Relaxed crystal structures

Al6MoO12 (R-3), relaxed in r2SCAN:
{"group": "R-3", "cell": {"a": 8.59, "c": 8.048}, "sites": [["Al", "18f", 0.0175, 0.2384, 0.6353], ["Mo", "3a", 0, 0, 0], ["O", "18f", 0.0005, 0.1854, 0.8707], ["O", "18f", 0.0103, 0.2065, 0.3859]]}
